Relaxed structures from a DFT study of these cases:
- N on O's site with added H near the interface of amorphous Al2O3 on amorphous InGaZnO4
- N on O's site near the interface of amorphous Al2O3 on amorphous InGaZnO4

They can include metastable forms and reference structures, such as a clean host or a free molecule. Learned potentials proposed many of the starting structures, and made any amorphous part.

A periodic cell (Al52Ga20HIn20NO157Zn20, charge +1, net moment 1 μB), relaxed in HSE06:
271
Lattice="11 0 0 0 11 0 0 0 25.6374" pbc="T T T"
Ga 8.323 3.64 0.136
O 7.601 9.473 0.17
O 0.283 9.902 0.205
H 8.684 6.114 0.367
In 2.657 3.933 0.456
Zn 6.862 0.153 0.729
Zn 3.536 0.542 0.668
O 5.758 7.207 0.669
O 9.048 5.42 0.932
In 9.42 9.112 1.032
O 5.79 3.2 1.139
Ga 5.709 5.303 1.081
In 0.151 6.114 1.118
In 3.643 7.558 1.059
O 1.436 7.739 1.113
O 3.856 5.419 1.252
O 3.022 2.212 1.63
Zn 0.027 2.866 1.563
O 9.104 2.882 1.595
O 3.335 9.81 1.583
O 0.333 0.941 1.681
Zn 1.452 9.691 1.833
O 0.909 4.465 2.189
O 5.746 0.298 2.337
O 8.754 10.632 2.446
Ga 5.799 2.124 2.566
N 9.439 7.632 2.635
O 6.398 5.561 2.863
Ga 10.335 0.314 3.079
Zn 8.402 5.958 3.116
O 4.285 7.709 3.084
Ga 2.838 2.052 3.441
Zn 8.831 2.912 3.506
O 0.395 9.765 3.496
In 4.251 9.896 3.479
O 0.983 6.735 3.631
O 7.174 2.05 3.773
O 4.592 2.694 3.875
Zn 4.988 4.704 4.001
Ga 1.319 4.891 3.975
Ga 10.706 8.034 4.008
O 2.883 0.368 4.103
In 7.368 10.928 4.146
Zn 2.822 7.142 4.228
O 9.271 4.596 4.268
In 5.97 7.358 4.348
O 1.631 3.029 4.375
O 6.009 9.41 4.417
O 10.094 1.495 4.46
O 3.181 5.217 4.543
Zn 1.597 10.225 5.042
O 7.84 6.912 5.079
O 2.929 8.84 5.112
Ga 5.654 2.423 5.528
O 6.157 4.211 5.535
O 8.753 10.082 5.488
Zn 0.108 2.987 5.686
O 10.638 8.153 5.801
O 6.54 0.898 5.927
O 0.838 4.954 5.873
In 8.239 4.991 6.003
O 5 6.854 6.149
In 2.762 4.071 6.377
In 9.741 0.581 6.473
O 4.086 2.34 6.581
In 8.652 8.258 6.621
O 0.802 10.78 6.731
Zn 0.267 6.561 6.766
In 3.813 8.322 6.943
O 9.665 2.648 6.993
Zn 2.683 0.974 7.147
O 1.445 2.587 7.201
O 4.113 10.419 7.293
Zn 5.609 5.437 7.417
O 9.383 6.316 7.387
O 1.715 7.727 7.629
In 6.338 10.844 7.668
O 7.393 4.463 7.818
O 7.039 8.845 7.819
Ga 0.792 9.339 7.919
O 3.967 4.516 7.994
O 8.42 0.444 8.135
In 8.065 2.575 8.509
O 6.058 1.908 8.637
Ga 4.392 2.748 8.56
O 10.106 9.078 8.653
In 0.235 3.059 8.854
Zn 8.536 5.534 9.039
O 4.173 8.363 9.034
O 3.307 1.204 9.122
Ga 3.861 10.256 9.191
O 5.894 6.15 9.296
O 1.947 9.807 9.352
O 10.947 1.122 9.551
O 9.415 3.804 9.628
Zn 2.249 7.648 9.605
In 6.271 8.176 9.659
O 5.676 10.415 9.778
O 1.687 3.934 10.013
In 9.353 10.934 9.97
Zn 1.641 0.536 10.174
O 8.32 7.083 10.235
Ga 9.978 7.93 10.17
O 4.522 3.462 10.37
Ga 4.698 5.32 10.401
O 0.486 6.961 10.405
Zn 6.117 1.261 10.55
O 8.073 1.505 10.584
O 3.213 6.461 10.782
Ga 2.873 3.046 11.188
O 9.751 9.405 11.322
In 1.235 5.376 11.604
O 2.172 1.453 11.734
In 9.164 2.846 11.734
O 3.379 9.388 11.867
O 5.445 5.961 12.048
Zn 7.543 6.29 11.984
Ga 4.227 7.547 12.003
O 5.892 8.514 11.954
O 5.261 1.242 12.247
O 10.925 3.744 12.175
O 8.125 4.537 12.411
Zn 4.988 10.358 12.432
O 2.86 4.289 12.507
O 10.15 1.156 12.827
Ga 0.972 1.319 13.111
Ga 9.801 8.947 13.122
O 8.301 7.772 13.214
O 0.552 8.283 13.437
Ga 2.284 9.134 13.352
Zn 4.359 4.917 13.46
O 3.267 7.374 13.531
Ga 5.954 2.06 13.7
O 0.631 5.607 13.677
O 7.808 2.214 13.801
Ga 6.695 8.456 13.77
Al 0.006 4.01 13.924
O 1.536 10.781 13.936
O 5.886 3.859 14.03
Al 7.766 4.084 14.077
O 6.253 10.204 14.076
O 1.024 2.647 14.352
O 9.501 9.942 14.614
Al 0.67 6.988 14.672
In 9.311 1.067 14.808
O 9.484 3.886 14.852
O 7.482 5.597 15.055
O 3.121 9.253 15.118
O 5.758 7.629 15.228
Al 3.663 7.53 15.339
O 5.331 1.467 15.377
O 4.151 5.721 15.363
O 10.222 7.242 15.621
Al 1.96 10.459 15.67
Al 6.194 10.947 15.675
Al 5.849 5.705 15.843
O 1.997 6.785 15.769
O 3.088 3.425 15.855
Al 1.409 2.554 16.114
Al 2.499 5.074 16.129
Al 8.662 6.495 16.068
Al 9.85 8.977 16.079
O 7.832 0.32 16.229
O 2.25 1.024 16.312
O 10.538 1.893 16.422
Al 4.613 2.777 16.417
O 0.718 4.283 16.387
O 8.208 8.248 16.378
O 0.488 9.672 16.38
Al 9.855 3.591 16.683
O 5.764 4.113 16.786
O 5.555 9.773 16.808
Al 6.528 8.231 16.936
O 8.088 2.813 17.235
O 8.937 5.149 17.214
O 3.99 7.698 17.298
O 6.662 6.407 17.377
Al 7.301 4.323 17.627
O 2.745 10.185 17.702
Al 7.921 1.163 17.775
O 4.309 1.935 17.923
O 2.612 5.24 17.891
Al 4.213 9.34 17.851
Al 2.651 1.06 18.146
O 1.547 2.546 18.108
Al 1.003 9.583 18.086
Al 2.774 6.904 18.341
O 10.301 3.492 18.529
Al 1.143 4.33 18.492
O 10.2 9.081 18.537
O 1.401 7.955 18.572
O 6.507 0.553 18.663
Al 10.908 1.798 18.701
O 6.754 8.51 18.722
O 9.345 0.812 18.751
O 0.871 0.188 18.861
O 0.118 5.749 18.872
Al 7.228 6.797 19.142
Al 9.472 5.043 19.225
O 7.468 4.752 19.337
Al 10.712 7.432 19.264
O 8.958 6.833 19.351
Al 5.124 1.515 19.456
O 4.584 9.376 19.641
Al 9.513 10.295 19.633
Al 6.411 9.989 19.784
O 3.386 0.876 19.888
O 3.507 6.771 19.949
O 1.885 4.263 20.289
O 5.969 2.844 20.42
O 5.993 6.421 20.375
O 0.459 1.893 20.488
O 8.026 10.168 20.495
Al 0.98 0.18 20.734
Al 4.877 7.785 20.737
Al 6.175 4.66 20.776
O 5.633 0.383 20.913
O 2.086 9.751 20.858
Al 3.765 10.459 20.949
O 9.773 4.687 20.955
Al 2.969 5.472 21.008
O 0.142 7.466 20.983
O 10.455 10.344 21.08
Al 1.337 3.028 21.424
O 6.217 8.816 21.478
O 4.398 4.59 21.637
Al 6.59 1.737 21.729
Al 1.692 8.146 21.75
Al 0.096 5.765 21.781
O 3.649 8.257 22.004
O 1.871 6.281 22.127
Al 7.642 9.596 22.106
O 8.25 2.299 22.233
O 7.206 4.825 22.309
Al 8.888 4.132 22.39
O 2.71 2.435 22.464
O 1.012 0.416 22.554
O 0.501 3.99 22.606
O 3.892 10.932 22.751
Al 4.161 3.345 22.87
Al 10.636 10.195 22.853
O 9.082 9.042 22.969
O 7.126 0.098 23.077
O 5.614 2.337 23.106
O 9.877 5.971 23.072
Al 2.481 0.846 23.293
O 0.775 8.809 23.267
O 5.134 6.505 23.642
Al 4.189 7.934 23.621
Al 8.467 1.344 23.739
Al 6.647 5.746 23.716
Al 9.372 7.463 23.741
Al 5.389 10.851 23.7
O 9.948 0.438 24.139
O 9.326 3.654 24.157
O 5.413 9.147 24.221
Al 0.108 3.916 24.278
O 7.693 7.107 24.274
O 4.096 3.462 24.637
O 2.877 8.065 24.762
O 2.146 0.541 24.954
Al 5.699 2.593 25.014
Al 1.087 8.409 24.998
O 7.506 1.926 25.143
O 6.75 4.628 25.135
O 5.203 0.785 25.214
O 1.077 5.069 25.197
Al 6.587 8.202 25.158
O 0.524 2.535 25.278
O 10.319 7.629 25.25
Al 0.411 0.727 25.437

A periodic cell (Al52Ga20HIn20NO157Zn20, charge +4), relaxed in HSE06:
271
Lattice="11 0 0 0 11 0 0 0 25.6374" pbc="T T T"
O 7.494 9.346 0.199
O 0.544 10.152 0.21
In 2.531 3.871 0.393
In 9.46 9.78 0.47
Zn 3.458 0.626 0.68
Zn 6.307 10.661 0.798
O 5.95 7.16 0.921
In 3.641 7.499 0.983
O 5.726 3.102 1.108
Ga 5.611 5.077 1.058
O 3.812 5.399 1.084
O 1.51 7.868 1.112
O 9.129 4.238 1.27
In 0.304 6.212 1.263
Zn 10.739 3.118 1.525
O 3.521 9.866 1.518
O 10.902 1.203 1.598
O 2.917 2.223 1.653
Zn 1.632 9.708 1.855
O 0.948 4.463 2.229
O 8.609 7.136 2.306
O 5.886 0.241 2.549
N 9.773 7.215 2.537
O 8.986 10.306 2.508
Ga 5.959 2.11 2.604
O 6.394 5.239 2.833
Zn 8.142 4.147 2.962
O 4.277 7.648 2.969
Ga 10.412 0.313 3.135
In 6.38 7.333 3.117
O 7.679 2.196 3.188
Ga 2.912 2.053 3.47
O 0.562 9.768 3.487
In 4.342 9.818 3.49
O 1.182 6.77 3.605
O 4.694 2.575 3.87
O 2.941 0.302 3.99
Ga 1.441 4.872 3.971
Ga 10.938 8.057 4.014
In 7.529 10.67 4.057
O 6.209 9.097 4.151
O 1.708 2.999 4.442
Zn 3.025 7.101 4.367
O 9.279 4.141 4.542
Zn 5.171 4.923 4.509
O 3.253 5.182 4.628
O 10.182 1.23 4.677
Zn 8.32 2.329 5.032
O 7.642 6.874 5.135
Zn 1.828 10.17 5.082
O 3.243 8.82 5.182
Zn 10.909 3.053 5.548
O 6.425 3.819 5.49
O 6.708 0.948 5.636
Ga 5.422 2.255 5.593
H 6.72 6.874 5.564
O 10.622 8.1 5.745
O 0.784 4.951 5.774
O 8.646 10.092 5.756
O 5.315 6.516 6.038
In 8.255 5.02 6.082
In 2.627 4.026 6.402
O 3.876 2.213 6.551
In 8.737 8.236 6.748
In 4.689 8.346 6.727
O 0.965 10.668 6.744
In 9.922 0.418 6.773
O 9.285 2.483 6.796
Zn 0.264 6.498 6.783
O 4.574 10.398 7.138
Zn 2.35 1.067 7.239
O 1.165 2.664 7.211
O 9.386 6.277 7.392
O 1.69 7.513 7.592
In 6.602 10.845 7.595
Zn 5.604 5.411 7.661
O 6.893 8.681 7.684
O 3.963 4.398 7.928
O 7.374 4.509 7.903
Ga 0.92 9.147 7.894
O 8.502 0.36 8.364
O 6.052 1.857 8.474
In 8.039 2.591 8.542
Ga 4.374 2.672 8.547
O 10.171 8.919 8.473
O 4.279 8.267 8.811
Ga 3.982 10.175 8.943
O 3.31 1.117 8.988
In 0.307 3.067 9.062
Zn 8.54 5.558 9.101
O 2.107 9.729 9.228
O 0.035 1.015 9.332
Zn 2.424 7.41 9.389
O 5.912 6.115 9.468
O 9.464 3.816 9.608
In 6.289 8.184 9.714
O 5.709 10.366 9.757
Zn 1.724 0.386 10.114
O 1.779 3.963 10.081
Ga 10.04 7.941 10.095
O 8.329 7.145 10.219
In 9.443 0.215 10.392
O 4.549 3.391 10.369
O 0.505 6.911 10.371
Zn 6.072 1.21 10.5
O 7.959 1.72 10.582
Ga 4.744 5.252 10.575
O 3.257 6.429 10.794
Ga 2.916 3.016 11.256
O 9.786 9.382 11.268
O 2.139 1.416 11.639
In 1.232 5.393 11.656
In 9.107 3.004 11.768
O 3.358 9.361 11.876
Zn 7.531 6.392 12.011
Ga 4.195 7.54 12.042
O 5.872 8.493 11.975
O 5.232 1.228 12.219
O 5.424 5.954 12.185
O 10.105 1.043 12.334
O 10.928 3.728 12.263
Zn 4.932 10.353 12.424
O 8.081 4.642 12.453
O 2.87 4.252 12.566
Ga 0.859 1.249 12.94
Ga 9.783 8.973 13.075
O 8.274 7.837 13.239
Ga 2.233 9.116 13.324
O 0.499 8.281 13.424
Zn 4.349 4.887 13.549
O 3.196 7.363 13.546
Ga 5.97 2.013 13.669
O 7.848 2.196 13.719
O 0.613 5.611 13.676
Ga 6.653 8.484 13.799
O 1.438 10.759 13.855
O 5.886 3.801 14.05
Al 0.009 4.014 14.073
Al 7.71 4.12 14.098
O 6.207 10.23 14.089
O 0.722 2.391 14.34
O 9.491 10.054 14.539
Al 0.618 7.001 14.659
In 9.278 1.145 14.866
O 9.383 3.849 14.872
O 7.423 5.624 15.088
O 3.035 9.268 15.112
Al 3.584 7.546 15.347
O 5.714 7.654 15.259
O 5.317 1.488 15.361
O 4.096 5.732 15.385
O 10.157 7.285 15.582
Al 1.848 10.47 15.599
Al 6.15 10.968 15.69
O 3.019 3.413 15.77
O 1.927 6.802 15.78
Al 5.792 5.766 15.882
O 0.627 4.262 16.031
Al 9.787 9.029 15.985
Al 1.348 2.526 16.063
Al 2.402 5.065 16.065
Al 8.612 6.543 16.073
O 7.793 0.36 16.246
O 2.175 1.004 16.29
Al 4.573 2.811 16.368
O 8.163 8.315 16.359
O 0.398 9.708 16.385
O 10.471 1.911 16.543
Al 9.796 3.636 16.693
O 5.71 4.157 16.806
O 5.509 9.804 16.834
Al 6.492 8.275 16.949
O 8.936 5.209 17.227
O 8.056 2.867 17.256
O 3.928 7.71 17.28
O 6.656 6.44 17.403
Al 7.268 4.384 17.623
O 2.676 10.196 17.737
Al 7.874 1.212 17.791
O 2.452 5.238 17.83
Al 4.14 9.354 17.838
O 4.245 1.953 17.869
O 1.504 2.599 18.046
Al 2.59 1.069 18.112
Al 0.935 9.608 18.094
Al 2.699 6.901 18.296
O 10.314 3.578 18.537
Al 10.854 1.826 18.627
O 1.342 7.965 18.587
O 10.181 9.124 18.634
O 6.462 0.596 18.684
Al 1.169 4.312 18.684
O 6.731 8.539 18.739
O 9.277 0.873 18.798
O 0.818 0.236 18.861
O 0.163 5.745 19.166
Al 7.22 6.838 19.154
Al 9.455 5.08 19.286
Al 10.689 7.485 19.345
Al 5.043 1.544 19.403
O 7.456 4.753 19.354
O 8.95 6.853 19.358
O 4.548 9.392 19.634
Al 9.463 10.351 19.665
Al 6.372 10.021 19.775
O 3.342 0.906 19.859
O 3.529 6.75 19.864
O 2.055 4.197 20.283
O 5.871 2.859 20.411
O 5.988 6.44 20.384
O 0.442 1.972 20.469
O 7.974 10.176 20.522
Al 0.925 0.254 20.735
Al 6.118 4.676 20.733
Al 4.851 7.808 20.674
O 5.555 0.368 20.914
O 2.041 9.818 20.904
Al 3.728 10.499 20.925
Al 3.004 5.508 20.993
O 9.67 4.78 21.076
O 0.047 7.579 21.079
O 10.397 10.442 21.116
Al 1.38 3.045 21.429
O 6.176 8.792 21.52
Al 6.492 1.712 21.667
O 4.423 4.68 21.735
Al 0.114 5.83 21.784
Al 1.663 8.193 21.761
O 1.881 6.354 22.02
O 3.645 8.226 21.978
Al 7.628 9.534 22.113
O 8.185 2.165 22.169
Al 8.717 3.908 22.233
O 7.123 4.751 22.273
O 2.756 2.41 22.387
O 0.926 0.501 22.613
O 0.629 4.1 22.56
Al 10.636 10.198 22.849
O 3.831 10.891 22.774
Al 4.158 3.337 22.862
O 9.096 9.055 23.008
O 7.093 0.018 23.108
O 5.566 2.239 23.1
Al 2.457 0.89 23.262
O 0.802 8.882 23.301
O 10.344 6.094 23.377
Al 4.202 8.059 23.601
Al 8.346 1.216 23.71
Al 6.67 5.745 23.656
Al 5.354 10.866 23.681
Al 9.479 7.5 23.84
O 9.269 3.846 23.931
O 5.306 6.753 23.954
Al 0.015 4.371 24.159
O 7.79 7.036 24.186
O 9.831 0.362 24.302
O 5.399 9.207 24.316
O 4.073 3.438 24.622
O 2.895 8.122 24.739
O 2.158 0.925 24.948
O 7.519 2.031 25.047
Al 5.656 2.539 25.004
Al 1.132 8.527 25.027
O 6.644 4.636 25.068
Al 6.535 7.993 25.075
O 5.187 0.757 25.244
O 0.352 2.827 25.233
O 1.101 5.264 25.261
Al 0.437 1.019 25.44
Ga 8.236 3.705 25.438
O 10.295 7.934 25.373

A periodic cell (Al52Ga20HIn20NO157Zn20, charge +4, net moment 2 μB), relaxed in HSE06:
271
Lattice="11 0 0 0 11 0 0 0 25.6374" pbc="T T T"
O 7.493 9.353 0.166
O 0.473 10.102 0.235
In 2.528 3.881 0.354
In 9.447 9.631 0.587
Zn 3.453 0.624 0.692
Zn 6.34 10.68 0.799
O 5.971 7.132 0.911
Ga 5.627 5.08 1.031
In 3.621 7.472 1.022
O 5.739 3.098 1.099
O 3.821 5.379 1.093
O 1.48 7.838 1.128
O 9.171 4.289 1.237
In 0.205 6.219 1.168
Zn 10.785 3.134 1.498
O 3.506 9.854 1.528
O 10.937 1.224 1.597
O 2.917 2.245 1.633
Zn 1.623 9.696 1.853
O 0.874 4.56 2.229
O 8.647 7.576 2.314
O 5.901 0.257 2.544
O 8.987 10.379 2.521
Ga 5.996 2.117 2.595
N 9.718 7.174 2.729
O 6.434 5.215 2.799
Zn 8.213 4.17 2.949
O 4.329 7.637 2.975
Ga 10.433 0.35 3.139
In 6.428 7.309 3.113
O 7.709 2.23 3.183
Ga 2.924 2.076 3.45
O 0.577 9.783 3.492
In 4.369 9.815 3.482
O 1.347 6.816 3.656
O 4.718 2.607 3.854
O 2.985 0.332 3.984
Ga 1.469 4.921 3.954
Ga 0.086 8.04 4.04
O 6.244 9.1 4.113
In 7.549 10.67 4.074
O 1.7 3.032 4.384
Zn 5.174 4.775 4.35
Zn 3.175 7.081 4.457
O 9.29 4.144 4.563
O 3.304 5.145 4.617
O 10.2 1.248 4.689
Zn 8.332 2.338 5.037
O 7.579 6.866 5.134
Zn 1.871 10.208 5.075
O 3.283 8.857 5.183
Zn 10.921 3.078 5.52
O 6.422 3.822 5.49
O 6.71 0.948 5.635
Ga 5.429 2.254 5.6
H 6.647 6.864 5.569
O 10.611 8.086 5.73
O 0.812 4.975 5.764
O 8.662 10.11 5.776
In 8.233 5.036 6.073
O 5.269 6.569 6.064
In 2.643 4.04 6.39
O 3.875 2.224 6.538
In 8.727 8.246 6.735
O 0.981 10.672 6.733
In 9.939 0.438 6.797
O 9.289 2.493 6.809
Zn 0.262 6.505 6.785
In 4.688 8.384 6.775
Zn 2.362 1.074 7.233
O 1.173 2.674 7.182
O 4.562 10.43 7.178
O 9.374 6.291 7.38
Zn 5.585 5.434 7.643
O 1.697 7.524 7.59
In 6.595 10.864 7.614
O 6.892 8.706 7.701
O 3.955 4.406 7.939
O 7.359 4.525 7.898
Ga 0.926 9.158 7.89
O 8.49 0.371 8.368
O 6.044 1.876 8.47
In 8.031 2.612 8.538
O 10.173 8.928 8.46
Ga 4.367 2.687 8.554
O 4.271 8.295 8.857
O 3.297 1.143 8.995
In 0.298 3.085 9.022
Ga 3.972 10.199 8.986
Zn 8.525 5.573 9.09
O 2.092 9.75 9.236
O 0.012 1.027 9.275
Zn 2.415 7.416 9.396
O 5.905 6.128 9.461
O 9.465 3.837 9.602
In 6.29 8.195 9.729
O 5.703 10.39 9.789
Zn 1.688 0.418 10.091
O 1.766 3.957 10.074
Ga 10.038 7.947 10.081
O 8.325 7.152 10.219
In 9.428 0.222 10.367
O 4.542 3.395 10.38
O 0.5 6.91 10.359
Zn 6.065 1.243 10.511
O 7.949 1.745 10.572
Ga 4.743 5.256 10.564
O 3.247 6.419 10.795
O 9.775 9.388 11.249
Ga 2.902 3.017 11.256
O 2.13 1.413 11.633
In 1.216 5.385 11.645
In 9.114 3.008 11.754
O 3.36 9.354 11.871
Zn 7.537 6.395 12.012
Ga 4.19 7.535 12.037
O 5.87 8.489 11.98
O 5.218 1.23 12.227
O 5.418 5.95 12.182
O 10.102 1.033 12.283
O 10.947 3.686 12.266
Zn 4.937 10.351 12.407
O 8.089 4.644 12.452
O 2.843 4.241 12.582
Ga 0.84 1.241 12.922
Ga 9.774 8.99 13.056
O 8.271 7.846 13.24
Ga 2.229 9.115 13.314
O 0.489 8.289 13.406
Zn 4.337 4.883 13.54
O 3.188 7.357 13.539
O 0.549 5.612 13.642
Ga 5.962 2.007 13.676
O 7.84 2.188 13.712
Ga 6.646 8.484 13.803
O 1.433 10.756 13.845
O 5.879 3.799 14.043
Al 0.003 3.998 14.074
Al 7.703 4.111 14.09
O 6.2 10.228 14.096
O 0.659 2.338 14.357
O 9.488 10.075 14.522
Al 0.599 6.997 14.629
In 9.28 1.17 14.879
O 9.37 3.821 14.87
O 7.417 5.617 15.081
O 3.013 9.257 15.112
Al 3.561 7.534 15.342
O 5.707 7.646 15.26
O 5.314 1.486 15.371
O 4.081 5.723 15.389
O 10.146 7.292 15.559
Al 1.826 10.46 15.59
O 1.905 6.785 15.749
Al 6.15 10.965 15.697
O 3.006 3.403 15.783
Al 5.782 5.76 15.872
O 0.618 4.251 15.978
Al 9.774 9.034 15.954
Al 1.339 2.512 16.069
Al 2.374 5.055 16.063
Al 8.607 6.546 16.056
O 7.794 0.367 16.253
O 2.164 0.987 16.297
O 8.157 8.318 16.346
Al 4.564 2.803 16.378
O 0.376 9.705 16.388
O 10.471 1.918 16.583
Al 9.799 3.649 16.689
O 5.705 4.151 16.803
O 5.503 9.794 16.838
Al 6.492 8.269 16.948
O 8.946 5.217 17.209
O 8.065 2.875 17.268
O 3.901 7.699 17.277
O 6.656 6.432 17.396
Al 7.27 4.395 17.608
Al 7.87 1.219 17.8
O 2.363 5.25 17.832
Al 4.133 9.341 17.839
O 2.661 10.17 17.755
O 4.236 1.938 17.875
O 1.508 2.596 18.045
Al 2.577 1.051 18.119
Al 0.913 9.593 18.099
Al 2.686 6.896 18.307
O 10.348 3.625 18.53
Al 10.852 1.829 18.611
O 1.292 7.921 18.568
O 6.46 0.59 18.687
O 6.741 8.527 18.739
O 10.174 9.135 18.673
O 9.27 0.895 18.817
Al 1.188 4.281 18.766
O 0.81 0.232 18.854
Al 7.226 6.823 19.149
O 7.449 4.755 19.342
Al 9.443 5.051 19.334
O 8.972 6.825 19.328
Al 5.034 1.531 19.41
Al 10.675 7.501 19.395
O 0.212 5.701 19.489
O 4.549 9.376 19.636
Al 9.459 10.374 19.685
Al 6.372 10.008 19.781
O 3.33 0.89 19.868
O 3.546 6.734 19.852
O 2.171 4.122 20.284
O 0.46 1.98 20.448
O 5.866 2.849 20.418
O 6.002 6.435 20.392
O 7.97 10.174 20.534
Al 0.93 0.254 20.728
Al 6.116 4.667 20.738
Al 4.855 7.797 20.685
O 5.548 0.356 20.914
O 2.033 9.798 20.895
Al 3.722 10.479 20.931
Al 3.018 5.499 20.993
O 9.582 4.736 21.093
O 10.997 7.654 21.12
O 10.387 10.48 21.134
Al 1.426 3.009 21.43
O 6.18 8.784 21.523
Al 6.486 1.692 21.672
Al 0.096 5.811 21.654
O 4.436 4.689 21.754
Al 1.637 8.193 21.773
O 1.856 6.359 21.958
O 3.644 8.209 21.988
Al 7.634 9.523 22.126
O 8.173 2.133 22.178
Al 8.681 3.867 22.258
O 7.098 4.719 22.286
O 2.779 2.395 22.424
O 0.636 4.094 22.493
O 0.957 0.504 22.589
O 3.836 10.868 22.78
Al 4.179 3.334 22.866
Al 10.639 10.222 22.864
O 9.106 9.053 23.023
O 5.574 2.225 23.108
O 7.09 10.997 23.123
Al 2.47 0.868 23.282
O 10.357 6.075 23.304
O 0.801 8.893 23.329
Al 4.192 8.04 23.616
Al 8.354 1.19 23.719
Al 6.668 5.737 23.651
Al 5.354 10.842 23.692
Al 9.492 7.471 23.795
O 9.285 3.831 23.931
O 5.303 6.737 23.958
Al 0.031 4.386 24.091
O 7.794 7.03 24.161
O 9.868 0.389 24.267
O 5.388 9.188 24.326
O 4.09 3.439 24.623
O 2.892 8.093 24.765
O 2.129 0.835 24.962
Al 5.666 2.526 25.006
Al 1.136 8.506 25.038
O 7.534 2.021 25.056
O 6.663 4.627 25.06
Al 6.536 7.98 25.069
O 5.183 0.747 25.249
O 0.395 2.826 25.209
O 1.106 5.268 25.216
Al 0.401 0.999 25.426
Ga 8.254 3.699 25.435
O 10.293 7.814 25.387
